Relaxed point defects in Ba3Ga3TaSi2O14 (P321)

Each is one defect in a periodic cell, named by the atoms that it adds and removes. Nearby atoms may have rearranged, and its site needn't be the most stable one. Unless it was free, the lattice is the bulk crystal's, which may come from another functional.

Ta in place of one O atom (Ba9Ga9O41Si6Ta4, charge +1), loosely relaxed in r2SCAN:
69
Lattice="8.5381 0 -5.1954 -4.269 7.3942 -5.1954 4.269 7.3942 5.1954" pbc="T T T"
Ga 5.329 5.441 -7.834
Ga 2.069 7.394 -7.76
Ga 5.324 9.343 -7.774
O 5.638 6.466 -6.353
O 2.774 6.638 -6.271
O 4.279 8.974 -6.314
Ba 8.057 7.36 -5.467
Ba 2.342 3.981 -5.306
Ta 4.274 7.266 -5.265
Ba 2.397 10.72 -5.317
Ta 8.509 0.045 -5.204
Ba -0.675 7.4 -5.22
Ba 6.68 3.322 -5.07
Ba 6.712 11.516 -5.082
O 0.032 9.856 -4.179
O 4.283 2.587 -4.089
O 4.036 5.728 -4.095
O 5.825 8.038 -4.124
O 8.603 9.652 -4.07
O 8.544 13.154 -4.06
O 7.077 0.813 -4.008
O -2.924 8.171 -3.938
O 3.154 8.341 -3.806
O 0.488 3.539 -3.393
O 0.921 6.164 -3.36
O 9.719 6.165 -3.391
O 2.869 12.639 -3.366
O 8.961 3.606 -3.264
O -1.495 5.244 -3.304
O 7.185 5.605 -3.211
O 4.733 10.78 -3.218
O 5.405 13.288 -3.225
Si 0.014 4.94 -2.716
Si 8.673 5.11 -2.66
Ga 2.067 7.408 -2.592
Ga 4.515 9.044 -2.592
Si 0.002 9.912 -2.586
Si 4.276 12.251 -2.62
Si 4.115 2.46 -2.504
Si 8.721 9.713 -2.481
Ta 6.53 7.383 -2.412
Ga 4.553 5.644 -2.296
O 0.519 11.347 -1.972
O 5.101 1.253 -1.926
O 2.617 2.142 -1.939
O 0.95 8.74 -1.931
O -1.492 9.678 -1.917
O 8.925 11.231 -1.896
O 4.601 3.85 -1.768
O 9.879 8.797 -1.803
O 7.342 9.075 -1.803
O 2.969 6.374 -1.352
O 1.318 14.077 -1.284
O 0.03 4.912 -1.115
O 8.636 5.132 -1.063
O 11.398 6.519 -1.065
O -0.005 1.676 -1.049
O 3.581 8.967 -0.993
O 4.184 12.296 -1.034
Ta 4.635 7.484 -0.222
Ba 2.391 4.123 0.008
Ba 2.273 10.724 0.1
Ba 8.338 7.484 0.311
O 4.56 5.807 0.853
O 5.924 8.428 0.891
O 3.532 8.253 1.545
Ga 5.4 5.56 2.476
Ga 5.117 9.184 2.456
Ga 2.336 7.413 2.619

Ta in place of one O atom (Ba9Ga9O41Si6Ta4, charge +3), loosely relaxed in r2SCAN:
69
Lattice="8.5381 0 -5.1954 -4.269 7.3942 -5.1954 4.269 7.3942 5.1954" pbc="T T T"
Ga 5.292 5.332 -7.814
Ga 2.105 7.424 -7.813
Ga 5.424 9.305 -7.707
O 5.582 6.335 -6.287
O 2.73 6.666 -6.287
O 4.42 8.922 -6.219
Ba 8.021 7.347 -5.465
Ba 2.278 4.011 -5.378
Ta 4.224 7.189 -5.261
Ba 2.411 10.687 -5.33
Ta 8.505 0.045 -5.212
Ba 6.61 3.304 -5.201
Ba -0.624 7.391 -5.204
Ba 6.845 11.532 -5.194
O 7.055 0.857 -4.075
O -2.96 8.367 -4.062
O 8.55 9.7 -4.118
O 0.176 9.803 -4.13
O 4.177 2.734 -3.997
O 3.798 5.789 -3.998
O 8.511 13.25 -3.989
O 3.101 8.392 -3.85
O 5.692 7.904 -3.817
O 7.164 5.435 -3.646
O 9.729 6.157 -3.508
O 4.766 10.896 -3.484
O 0.562 3.528 -3.391
O 2.87 12.688 -3.434
O 0.844 6.191 -3.271
O 5.422 13.35 -3.295
O -1.523 5.077 -3.238
Ga 4.578 9.177 -2.951
Si 8.583 5.194 -2.876
O 9.076 3.671 -2.835
Si 0.019 4.894 -2.661
Si 4.296 12.302 -2.73
Ga 2.125 7.35 -2.618
Ga 1.196 12.911 -2.621
Ga 1.052 1.939 -2.549
Si 8.568 9.672 -2.525
Si 0.147 9.846 -2.537
Si 4.156 2.538 -2.414
Ga 4.628 5.632 -2.327
Ta 6.723 7.094 -2.26
O 5.149 1.298 -1.952
O 7.161 9.024 -1.875
O -1.357 9.532 -1.91
O 8.778 11.177 -1.895
O 0.583 11.302 -1.897
O 1.154 8.745 -1.831
O 9.697 8.732 -1.814
O 2.706 2.166 -1.745
O 4.614 3.901 -1.643
O 8.083 5.874 -1.434
O 3.124 6.484 -1.3
O -0.169 1.58 -1.246
O 4.339 8.986 -1.176
O 1.357 14.038 -1.189
O 0.109 4.823 -1.068
O 11.416 6.498 -1.143
O 4.186 12.25 -1.146
Ba 2.442 10.544 0.029
Ta 4.464 7.448 0.07
Ba 2.472 4.135 0.155
Ba 8.284 7.663 0.501
O 4.53 5.742 0.985
O 3.081 8.191 1.182
O 5.781 8.241 1.229
Ga 2.227 7.43 2.628

Ta in place of one O atom (Ba9Ga9O41Si6Ta4, charge +5), loosely relaxed in r2SCAN:
69
Lattice="8.5381 0 -5.1954 -4.269 7.3942 -5.1954 4.269 7.3942 5.1954" pbc="T T T"
Ga 5.374 5.313 -7.853
Ga 2.152 7.378 -7.782
Ga 5.405 9.309 -7.766
O 5.668 6.258 -6.291
O 2.836 6.662 -6.237
O 4.622 8.89 -6.159
Ba 8.069 7.38 -5.633
Ba 2.337 4.05 -5.318
Ta 4.35 7.167 -5.255
Ba 2.544 10.591 -5.292
Ba 6.763 11.605 -5.289
Ta 8.519 0.069 -5.183
Ba -0.607 7.345 -5.201
Ba 6.657 3.326 -5.107
O 8.429 9.807 -4.28
O 0.275 9.803 -4.184
O -2.905 8.365 -4.098
O 7.133 0.888 -3.979
O 4.236 2.647 -3.991
O 4.128 5.68 -3.992
O 8.525 13.239 -3.976
O 5.938 7.73 -3.795
O 3.384 8.307 -3.772
O 4.751 10.872 -3.49
O 0.622 3.552 -3.36
O 2.874 12.691 -3.407
O -1.431 5.182 -3.29
O 5.435 13.34 -3.275
O 0.971 6.2 -3.245
O 8.768 3.553 -3.031
Si 8.568 5.154 -2.976
Ga 4.893 9.183 -2.817
Si 0.078 4.925 -2.653
Si 8.377 9.751 -2.704
Si 4.315 12.27 -2.714
Ga 10.623 7.295 -2.569
Ga 2.179 7.461 -2.625
Si 0.167 9.908 -2.599
Ga 1.177 12.944 -2.646
Ga 1.065 1.971 -2.494
Si 4.235 2.478 -2.402
Ta 7.124 7.193 -2.339
Ga 4.419 5.533 -2.23
O 8.976 8.246 -2.166
O 6.868 9.315 -2.08
O -1.365 9.619 -2.04
O 5.208 1.252 -1.903
O 1.185 8.822 -1.868
O 9.022 11.029 -1.948
O 0.56 11.352 -1.929
O 2.764 2.126 -1.771
O 4.734 3.857 -1.645
O 8.244 5.741 -1.46
O 3.098 6.479 -1.291
O 5.724 6.616 -1.252
O -0.173 1.636 -1.203
O 1.309 14.052 -1.196
O 0.097 4.851 -1.053
O 4.248 8.962 -1.118
O 4.247 12.227 -1.13
O 11.284 6.652 -1.045
Ba 2.394 10.687 -0.015
Ba 2.477 3.988 0.171
Ta 4.214 7.558 0.225
Ba 8.191 7.565 0.642
O 4.346 5.833 1.09
O 5.665 8.247 1.239
O 2.814 8.278 1.251
O 1.337 5.915 1.626

Ta in place of one O atom (Ba9Ga9O41Si6Ta4, charge +7), loosely relaxed in r2SCAN:
69
Lattice="8.5381 0 -5.1954 -4.269 7.3942 -5.1954 4.269 7.3942 5.1954" pbc="T T T"
Ta 4.394 7.518 -10.149
Ga 5.482 5.292 -7.785
Ga 2.104 7.352 -7.803
Ga 5.533 9.452 -7.616
O 5.768 6.374 -6.338
O 2.891 6.697 -6.28
O 4.62 8.946 -6.141
Ba 2.346 4.085 -5.29
Ta 4.401 7.194 -5.293
Ba 2.53 10.682 -5.264
Ba -0.545 7.32 -5.205
Ba 6.905 11.554 -5.156
Ba 6.61 3.569 -4.837
O 6.985 0.731 -4.19
O 0.214 9.82 -4.22
O 4.366 5.644 -4.069
O -2.927 8.619 -4.095
O 8.572 9.843 -4.13
O 4.135 2.669 -3.948
O 8.593 13.343 -3.867
O 6.045 7.831 -3.843
O 3.44 8.246 -3.788
O 8.237 6.133 -3.591
O 4.791 10.854 -3.466
O 0.541 3.443 -3.366
O -1.398 5.198 -3.355
O 1.03 6.101 -3.282
O 2.894 12.693 -3.335
O 5.471 13.301 -3.323
O 9.094 3.739 -2.83
Ga 4.892 9.158 -2.836
Si 0.08 4.861 -2.677
Ga 2.196 7.416 -2.683
Si 4.352 12.262 -2.701
Si 8.53 9.78 -2.552
Si 0.226 9.933 -2.635
Ga 0.985 1.887 -2.492
Si 4.14 2.466 -2.366
Si 9.101 5.297 -2.433
Ta 7.197 7.301 -2.39
Ga 4.448 5.504 -2.279
O 10.616 5.876 -2.222
O 5.142 1.216 -1.955
O 9.174 8.319 -1.991
O 1.292 8.85 -1.976
O 7.013 9.281 -1.962
O -1.25 9.592 -1.958
O 0.608 11.36 -1.937
O 9.098 11.099 -1.802
O 2.658 2.104 -1.701
O 4.691 3.834 -1.633
O 3.1 6.424 -1.362
O 5.724 6.662 -1.401
O 8.115 5.754 -1.227
O 1.122 14.04 -1.161
O 0.073 4.759 -1.081
O 4.327 8.959 -1.123
O 4.31 12.268 -1.114
Ba -0.372 7.426 -0.565
Ba 2.474 10.645 -0.068
Ta 4.232 7.478 0.125
Ba 2.471 4.097 0.2
Ba 8.101 7.572 0.697
O 4.455 5.74 0.957
O 2.694 8.085 1.024
O 5.573 8.124 1.313
Ga 5.437 5.557 2.514
Ga 2.374 7.707 2.785
O 3.722 8.632 3.745

Ta in place of one O atom (Ba9Ga9O41Si6Ta4, charge -1), loosely relaxed in r2SCAN:
69
Lattice="8.5381 0 -5.1954 -4.269 7.3942 -5.1954 4.269 7.3942 5.1954" pbc="T T T"
Ga 5.382 5.45 -7.868
Ga 5.268 9.371 -7.781
Ga 2.121 7.394 -7.726
O 5.666 6.499 -6.441
O 4.181 8.933 -6.388
O 2.825 6.528 -6.312
Ba 2.385 4.023 -5.275
Ba 8.047 7.277 -5.33
Ba 2.409 10.768 -5.314
Ta 4.326 7.24 -5.226
Ba -0.609 7.399 -5.169
Ba 6.708 11.529 -5.054
Ba 6.677 3.347 -5.018
O 5.835 7.934 -4.278
O 0.041 9.893 -4.182
O 4.295 2.54 -4.081
O 4.128 5.658 -4.104
O 8.566 13.149 -4.075
O 7.091 0.788 -4.017
O -2.896 8.218 -3.959
O 8.574 9.661 -4.013
O 3.119 8.31 -3.867
O 0.526 3.561 -3.399
O -1.439 5.274 -3.373
O 9.78 6.08 -3.391
O 4.505 10.88 -3.411
O 8.847 3.601 -3.306
O 0.989 6.183 -3.322
O 2.839 12.826 -3.345
O 7.216 5.719 -3.199
O 5.41 13.302 -3.21
Si 0.052 4.972 -2.727
Si 8.641 5.119 -2.653
Si 4.225 12.306 -2.654
Ga 4.487 9.155 -2.644
Si -0.024 9.935 -2.587
Si 4.136 2.443 -2.494
Ga 2.134 7.485 -2.471
Si 8.763 9.7 -2.428
Ga 4.62 5.67 -2.266
Ta 6.404 7.637 -2.298
O 0.767 8.659 -1.95
O -1.56 9.867 -1.98
O 5.127 1.243 -1.902
O 2.636 2.128 -1.935
O 9.095 11.214 -1.894
O 0.634 11.301 -1.94
O 4.634 3.839 -1.792
O 9.868 8.696 -1.796
O 7.398 9.207 -1.635
O 2.927 6.239 -1.338
O 3.347 8.786 -1.177
O 1.384 14.085 -1.222
O -0.009 1.674 -1.072
O -0.006 4.88 -1.13
O 8.743 5.035 -1.06
O 11.5 6.484 -1.121
O 4.184 12.222 -1.065
Ta 4.584 7.424 -0.229
Ta -0.001 0.055 -0.005
Ba 2.375 4.097 0.031
Ba 2.326 10.624 0.153
Ba 8.306 7.426 0.316
O 5.869 8.416 0.903
O 4.436 5.792 0.98
O 3.442 8.345 1.491
Ga 5.116 9.192 2.441
Ga 5.369 5.583 2.533
Ga 2.371 7.361 2.575

Ta in place of one O atom (Ba9Ga9O41Si6Ta4, charge +2, atomic moments summing to 0.7 μB), loosely relaxed in r2SCAN:
69
Lattice="8.5381 0 -5.1954 -4.269 7.3942 -5.1954 4.269 7.3942 5.1954" pbc="T T T"
Ga 5.286 5.366 -7.832
Ga 2.087 7.416 -7.761
Ga 5.391 9.323 -7.698
O 5.56 6.384 -6.314
O 2.699 6.677 -6.223
O 4.384 8.948 -6.207
Ba 7.968 7.369 -5.467
Ba 2.271 3.956 -5.354
Ba 2.36 10.735 -5.32
Ta 8.485 0.083 -5.198
Ba 6.618 3.34 -5.174
Ta 4.218 7.202 -5.234
Ba -0.675 7.378 -5.218
Ba 6.823 11.564 -5.173
O 8.533 9.709 -4.127
O 0.129 9.803 -4.121
O 7.054 0.876 -4.005
O 4.208 2.71 -4.026
O 3.883 5.739 -4.016
O -2.948 8.286 -3.977
O 8.482 13.246 -3.993
O 5.681 7.92 -3.819
O 3.081 8.371 -3.824
O 7.174 5.485 -3.633
O 9.747 6.199 -3.518
O 0.522 3.521 -3.393
O 4.764 10.864 -3.437
O 2.884 12.675 -3.414
O -1.534 5.113 -3.272
O 0.857 6.176 -3.314
O 5.452 13.306 -3.242
O 9.074 3.681 -2.942
Si 8.603 5.223 -2.868
Ga 4.555 9.14 -2.891
Si 0.003 4.9 -2.689
Si 4.295 12.277 -2.694
Ga 1.183 12.92 -2.656
Ga 2.078 7.361 -2.591
Si 8.613 9.686 -2.535
Si 0.109 9.871 -2.529
Si 4.065 2.481 -2.449
Ga 4.582 5.59 -2.298
Ta 6.702 7.097 -2.234
O 5.066 1.25 -1.956
O 2.589 2.13 -1.856
O 9.801 8.79 -1.881
O 7.248 8.991 -1.86
O -1.394 9.584 -1.887
O 8.79 11.197 -1.904
O 0.584 11.314 -1.897
O 1.097 8.747 -1.822
O 4.532 3.841 -1.659
O 8.139 5.782 -1.39
O 3.078 6.481 -1.305
O 1.289 14.072 -1.235
O -0.089 1.67 -1.106
O 0.062 4.886 -1.092
O 11.353 6.565 -1.084
O 4.252 9.052 -1.12
O 4.169 12.244 -1.11
Ta 4.736 7.364 -0.132
Ba 2.414 4.116 0.083
Ba 2.453 10.485 0.085
Ba 8.449 7.623 0.437
O 4.546 5.723 0.938
O 5.973 8.243 1.07
O 3.485 8.281 1.438
Ga 5.139 9.181 2.487
Ga 2.324 7.445 2.573

Ta in place of one O atom (Ba9Ga9O41Si6Ta4, charge +4, atomic moments summing to 0.7 μB), loosely relaxed in r2SCAN:
69
Lattice="8.5381 0 -5.1954 -4.269 7.3942 -5.1954 4.269 7.3942 5.1954" pbc="T T T"
Ga 5.3 5.309 -7.793
Ga 2.103 7.423 -7.825
Ga 5.42 9.313 -7.727
O 5.593 6.305 -6.262
O 2.734 6.642 -6.307
O 4.437 8.901 -6.234
Ba 8.067 7.359 -5.562
Ba 2.281 4.008 -5.376
Ba 2.434 10.686 -5.355
Ta 4.216 7.179 -5.291
Ba 6.636 3.284 -5.175
Ba -0.602 7.397 -5.216
Ba 6.873 11.508 -5.147
O 0.195 9.827 -4.153
O 7.082 0.845 -4.075
O -2.942 8.4 -4.093
O 8.563 9.622 -4.087
O 4.195 2.738 -4.003
O 3.809 5.805 -3.977
O 8.552 13.241 -3.986
O 5.693 7.938 -3.851
O 3.099 8.388 -3.873
O 7.21 5.586 -3.654
O 9.778 6.132 -3.465
O 4.751 10.898 -3.487
O 0.574 3.519 -3.39
O 2.861 12.701 -3.448
O 0.83 6.188 -3.252
O 5.418 13.35 -3.301
O -1.518 5.055 -3.214
Ga 4.546 9.187 -2.964
O 8.964 3.645 -2.877
Si 8.611 5.203 -2.844
Ga 2.108 7.363 -2.651
Si 4.285 12.309 -2.737
Si 0.024 4.874 -2.648
Si 0.153 9.874 -2.562
Ga 1.194 12.923 -2.624
Ga 1.073 1.943 -2.538
Ga 10.755 7.419 -2.477
Si 8.595 9.642 -2.496
Si 4.181 2.548 -2.421
Ta 6.71 7.08 -2.384
Ga 4.547 5.659 -2.279
O 5.192 1.33 -1.944
O 1.175 8.779 -1.86
O -1.358 9.563 -1.943
O 8.756 11.161 -1.896
O 0.578 11.321 -1.903
O 2.732 2.151 -1.76
O 7.205 8.931 -1.846
O 9.729 8.746 -1.743
O 4.617 3.926 -1.649
O 8.064 5.861 -1.424
O -0.185 1.534 -1.289
O 3.093 6.51 -1.288
O 4.392 8.94 -1.183
O 4.184 12.247 -1.153
O 1.384 14.038 -1.189
O 0.122 4.799 -1.054
O 11.437 6.455 -1.108
Ta -0.005 0.028 -0.008
Ba 2.417 10.609 0.012
Ba 2.464 4.093 0.175
Ta 4.308 7.501 0.162
Ba 8.272 7.658 0.502
O 4.475 5.78 1.01
O 2.95 8.219 1.199
O 5.728 8.241 1.199

Ta in place of one O atom (Ba9Ga9O41Si6Ta4, charge +6, atomic moments summing to 0.8 μB), loosely relaxed in r2SCAN:
69
Lattice="8.5381 0 -5.1954 -4.269 7.3942 -5.1954 4.269 7.3942 5.1954" pbc="T T T"
Ta 4.381 7.521 -10.153
Ga 5.468 5.298 -7.777
Ga 2.104 7.37 -7.784
Ga 5.545 9.437 -7.616
O 5.765 6.391 -6.336
O 2.9 6.714 -6.27
O 4.583 8.964 -6.169
Ba 2.364 4.084 -5.328
Ta 4.411 7.233 -5.259
Ba 2.515 10.697 -5.251
Ba -0.555 7.323 -5.205
Ba 6.887 11.538 -5.12
Ba 6.6 3.594 -4.838
O 6.989 0.755 -4.173
O 0.191 9.817 -4.195
O 8.625 9.88 -4.163
O 4.342 5.634 -4.091
O -2.921 8.598 -4.096
O 4.135 2.676 -3.943
O 8.581 13.349 -3.866
O 5.972 7.902 -3.847
O 3.392 8.267 -3.799
O 8.35 6.099 -3.568
O 4.726 10.888 -3.468
O 0.548 3.447 -3.378
O -1.414 5.186 -3.361
O 1.011 6.105 -3.286
O 2.88 12.75 -3.322
O 5.476 13.316 -3.309
Ga 4.941 9.19 -2.851
O 9.194 3.735 -2.848
Si 0.069 4.861 -2.69
Ga 2.19 7.416 -2.686
Si 4.333 12.298 -2.698
Si 8.518 9.773 -2.585
Si 0.218 9.919 -2.609
Ga 0.982 1.88 -2.51
Si 4.13 2.457 -2.365
Si 9.16 5.284 -2.394
Ta 7.183 7.222 -2.368
Ga 4.434 5.491 -2.304
O 10.668 5.888 -2.136
O 6.989 9.331 -2.056
O 9.192 8.337 -2.027
O 1.276 8.831 -1.953
O 5.147 1.231 -1.929
O -1.247 9.569 -1.923
O 0.62 11.347 -1.923
O 9.09 11.097 -1.816
O 2.647 2.092 -1.704
O 4.659 3.827 -1.625
O 3.084 6.408 -1.373
O 5.705 6.564 -1.38
O 8.154 5.654 -1.18
O 1.12 14.038 -1.152
O 0.056 4.753 -1.095
O 4.345 8.937 -1.146
O 4.304 12.289 -1.11
Ba -0.373 7.426 -0.512
Ba 2.494 10.619 -0.072
Ta 4.267 7.452 0.098
Ba 2.457 4.104 0.187
Ba 8.129 7.593 0.632
O 4.43 5.731 0.986
O 2.718 8.062 0.996
O 5.585 8.125 1.294
Ga 5.423 5.555 2.53
Ga 2.371 7.713 2.759
O 3.727 8.635 3.732

Ta in place of one O atom (Ba9Ga9O41Si6Ta4, charge -2, atomic moments summing to 0.6 μB), loosely relaxed in r2SCAN:
69
Lattice="8.5381 0 -5.1954 -4.269 7.3942 -5.1954 4.269 7.3942 5.1954" pbc="T T T"
Ga 5.417 5.497 -7.819
Ga 5.257 9.418 -7.793
Ga 2.135 7.378 -7.726
O 5.714 6.531 -6.376
O 4.22 8.967 -6.374
O 2.879 6.576 -6.293
Ba 2.395 4.042 -5.298
Ba 8.082 7.306 -5.265
Ba 2.434 10.748 -5.295
Ta 8.541 0.033 -5.18
Ta 4.359 7.294 -5.158
Ba -0.589 7.409 -5.12
Ba 6.665 3.349 -5.023
Ba 6.697 11.49 -4.998
O 0.042 9.944 -4.266
O 5.859 8.094 -4.236
O 4.277 2.533 -4.087
O 4.205 5.663 -4.101
O 7.099 0.804 -4.006
O 8.66 9.705 -4.041
O 8.546 13.168 -3.997
O -2.894 8.234 -3.943
O 3.109 8.308 -3.863
O 0.489 3.522 -3.405
O -1.413 5.326 -3.364
O 1.077 6.079 -3.401
O 9.775 6.077 -3.376
O 4.455 10.886 -3.396
O 2.854 12.888 -3.354
O 8.799 3.616 -3.337
O 7.2 5.721 -3.194
O 5.448 13.283 -3.224
Si 0.078 4.96 -2.741
Si -0.039 9.931 -2.668
Si 4.226 12.332 -2.666
Si 8.623 5.127 -2.645
Si 4.133 2.414 -2.498
Ga 2.098 7.453 -2.479
Ga 4.43 9.199 -2.458
Si 8.787 9.722 -2.441
Ta 6.367 7.621 -2.257
Ga 4.616 5.635 -2.225
O 0.518 8.485 -2.166
O -1.583 10.06 -2.088
O 0.783 11.199 -2.006
O 5.102 1.193 -1.917
O 2.628 2.138 -1.933
O 9.18 11.229 -1.899
O 4.676 3.79 -1.804
O 9.883 8.698 -1.812
O 7.39 9.327 -1.703
O 2.915 6.155 -1.366
O 3.041 8.661 -1.217
O 0.006 1.631 -1.08
O 0.014 4.905 -1.143
O 8.749 4.979 -1.059
O 11.49 6.48 -1.098
O 4.192 12.275 -1.074
O 1.39 13.991 -1.137
Ta 4.527 7.416 -0.263
Ba 2.361 4.093 0.047
Ba 8.321 7.445 0.248
Ba 2.393 10.658 0.174
O 4.371 5.813 1.049
O 5.875 8.276 0.967
O 3.417 8.366 1.457
Ga 5.122 9.155 2.426
Ga 5.39 5.577 2.539
Ga 2.392 7.354 2.572

Ta in place of one Ga atom (Ba9Ga8O42Si6Ta4, charge +2), loosely relaxed in r2SCAN:
69
Lattice="8.5381 0 -5.1954 -4.269 7.3942 -5.1954 4.269 7.3942 5.1954" pbc="T T T"
Ga 5.406 9.336 -7.875
Ga 5.363 5.459 -7.807
Ga 2.08 7.402 -7.809
O 4.319 9.046 -6.426
O 5.594 6.458 -6.265
O 2.855 6.639 -6.327
Ta 4.297 7.511 -5.31
Ba 2.395 10.728 -5.279
Ba 6.705 3.16 -5.214
Ba 2.473 4.238 -5.216
Ba -0.54 7.409 -5.232
Ba 7.982 7.375 -5.21
Ba 6.688 11.59 -5.206
O 2.834 8.406 -4.172
O 4.264 2.52 -4.134
O -2.839 8.225 -4.079
O 5.675 8.17 -4.077
O 8.504 9.827 -4.095
O 0.049 9.875 -4.102
O 7.177 0.796 -4.033
O 8.558 13.183 -4.036
O 3.909 6.177 -3.626
O 8.986 3.53 -3.356
O 0.565 3.571 -3.361
O 6.979 5.239 -3.367
O 9.483 6.098 -3.378
O -1.446 5.265 -3.322
O 4.779 10.869 -3.349
O 2.806 12.598 -3.324
O 5.27 13.448 -3.313
O 1.056 6.156 -3.234
Si 0.027 4.953 -2.662
Si 8.49 4.968 -2.717
Si 4.289 12.289 -2.675
Ga 1.097 1.936 -2.608
Ga 5.327 5.556 -2.569
Ta 2.438 7.405 -2.595
Ga 10.591 7.385 -2.592
Ga 5.338 9.249 -2.638
Si 4.268 2.488 -2.539
Si 0.043 9.844 -2.515
Si 8.489 9.827 -2.5
Ga 1.152 12.834 -2.507
O 5.268 1.353 -1.896
O 2.792 2.153 -1.883
O 4.722 3.931 -1.891
O 1.066 8.645 -1.933
O -1.441 9.546 -1.876
O 9.012 11.258 -1.862
O 9.477 8.684 -1.843
O 6.988 9.564 -1.832
O 0.58 11.216 -1.793
O 3.928 8.613 -1.569
O -0.014 1.599 -1.212
O 11.449 6.57 -1.198
O 1.442 14.007 -1.162
O 0.01 4.912 -1.076
O 8.517 4.984 -1.125
O 5.67 6.567 -1.085
O 4.291 12.242 -1.077
O 2.828 6.403 -1.013
Ba 2.393 4.074 0.043
Ba 7.994 7.403 0.041
Ta 4.294 7.276 0.126
Ba 2.443 10.576 0.072
O 5.604 8.338 1.046
O 2.868 8.172 1.153
O 4.3 5.747 1.259
Ta 4.279 7.39 5.175

Ta in place of one Ga atom (Ba9Ga8O42Si6Ta4, charge +1, atomic moments summing to 0.8 μB), loosely relaxed in r2SCAN:
69
Lattice="8.5381 0 -5.1954 -4.269 7.3942 -5.1954 4.269 7.3942 5.1954" pbc="T T T"
Ga 5.397 9.341 -7.867
Ga 5.362 5.458 -7.803
Ga 2.087 7.401 -7.807
O 2.88 6.613 -6.358
O 4.305 9.044 -6.432
O 5.618 6.49 -6.296
Ba 7.995 7.374 -5.253
Ta 4.296 7.5 -5.294
Ba 2.393 10.718 -5.267
Ba 6.702 3.173 -5.224
Ba 2.456 4.249 -5.181
Ba -0.517 7.404 -5.181
Ba 6.694 11.59 -5.194
O 2.831 8.39 -4.205
O 4.267 2.503 -4.128
O -2.839 8.219 -4.064
O 5.68 8.191 -4.078
O 8.506 9.826 -4.082
O 0.039 9.904 -4.09
O 7.175 0.808 -4.031
O 8.543 13.184 -4.028
O 3.97 6.106 -3.722
O 0.53 3.526 -3.373
O 8.989 3.535 -3.371
O 6.99 5.231 -3.375
O 9.486 6.107 -3.379
O -1.476 5.21 -3.344
O 1.016 6.104 -3.283
O 4.787 10.88 -3.342
O 2.801 12.596 -3.324
O 5.258 13.462 -3.325
Si 0.016 4.936 -2.69
Si 8.496 4.971 -2.726
Si 4.287 12.3 -2.676
Ga 1.09 1.919 -2.608
Ga 5.33 5.549 -2.591
Ta 2.461 7.402 -2.602
Ga 10.601 7.387 -2.588
Ga 5.346 9.254 -2.623
Si 4.265 2.478 -2.533
Si 8.493 9.83 -2.487
Si 0.042 9.856 -2.497
Ga 1.14 12.852 -2.513
O 5.26 1.34 -1.888
O 2.786 2.163 -1.878
O 4.733 3.921 -1.894
O 1.023 8.685 -1.891
O -1.467 9.603 -1.877
O 9.482 8.684 -1.833
O 6.997 9.568 -1.818
O 0.552 11.254 -1.785
O 9.011 11.259 -1.848
O 3.99 8.687 -1.479
O -0.012 1.595 -1.197
O 11.448 6.568 -1.189
O 1.447 14.012 -1.153
O -0.009 4.884 -1.098
O 8.525 4.978 -1.133
O 5.67 6.546 -1.096
O 4.29 12.262 -1.08
O 2.817 6.423 -0.986
Ba 2.394 4.09 0.032
Ba 7.976 7.402 0.03
Ba 2.444 10.543 0.033
Ta 0.014 14.783 -0.012
Ta 4.289 7.292 0.102
O 5.632 8.298 1.074
O 2.898 8.19 1.188
O 4.297 5.755 1.255

Ta in place of one Si atom (Ba9Ga9O42Si5Ta4, charge +1), loosely relaxed in r2SCAN:
69
Lattice="8.5381 0 -5.1954 -4.269 7.3942 -5.1954 4.269 7.3942 5.1954" pbc="T T T"
Ga 5.348 5.541 -7.782
Ga 2.06 7.416 -7.796
Ga 5.434 8.984 -7.711
O 4.746 3.963 -6.996
O 5.631 6.952 -6.644
O 2.895 6.586 -6.406
O 4.172 9.108 -6.369
Ba 6.644 3.125 -5.207
Ba 2.396 4.222 -5.2
Ba -0.588 7.363 -5.202
Ta 4.201 7.473 -5.215
Ba 7.923 7.468 -5.205
Ta 8.501 14.689 -5.215
Ba 2.332 10.609 -5.141
Ba 6.718 11.496 -5.142
O 4.288 5.819 -4.168
O -2.916 8.197 -4.17
O 7.122 0.773 -4.066
O 4.218 2.505 -4.058
O 2.831 8.222 -4.062
O 5.646 8.233 -4.066
O -0.009 9.799 -4.061
O 8.595 9.882 -4.06
O 8.537 13.128 -4.062
O 9.257 3.335 -3.329
O 0.551 3.523 -3.271
O 6.796 5.098 -3.329
O -1.497 5.151 -3.273
O 0.939 6.112 -3.271
O 9.557 6.347 -3.328
O 4.8 10.909 -3.323
O 2.776 12.571 -3.323
O 5.226 13.494 -3.324
Ta 8.536 4.928 -2.671
Si 4.268 12.325 -2.681
Ga 1.062 1.862 -2.586
Si -0.002 4.929 -2.618
Ga 2.125 7.383 -2.586
Ga 5.39 9.296 -2.602
Ga 1.085 12.865 -2.6
Si 4.209 2.467 -2.465
Ga 5.063 5.589 -2.513
Si 0.027 9.807 -2.468
Si 8.568 9.909 -2.467
O 5.224 1.331 -1.845
O 2.729 2.134 -1.801
O 4.654 3.903 -1.795
O 1.056 8.693 -1.803
O 9.589 8.803 -1.8
O -1.439 9.474 -1.799
O 7.077 9.598 -1.845
O 0.502 11.252 -1.844
O 3.207 6.431 -1.45
O 11.372 6.448 -1.175
O 5.808 6.622 -1.174
O 4.257 8.985 -1.21
O 1.387 13.999 -1.208
O 4.268 12.325 -1.083
O -0.004 4.929 -1.012
O 8.535 4.929 -0.855
Ba 2.501 4.191 -0.009
Ta 4.373 7.411 -0.021
Ba 2.459 10.595 -0.009
Ba 8.026 7.468 0.056
O 2.895 8.162 1.025
O 4.305 5.782 1.132
O 5.705 8.224 1.133
Ga 2.31 7.606 2.68
O 3.969 8.794 3.749
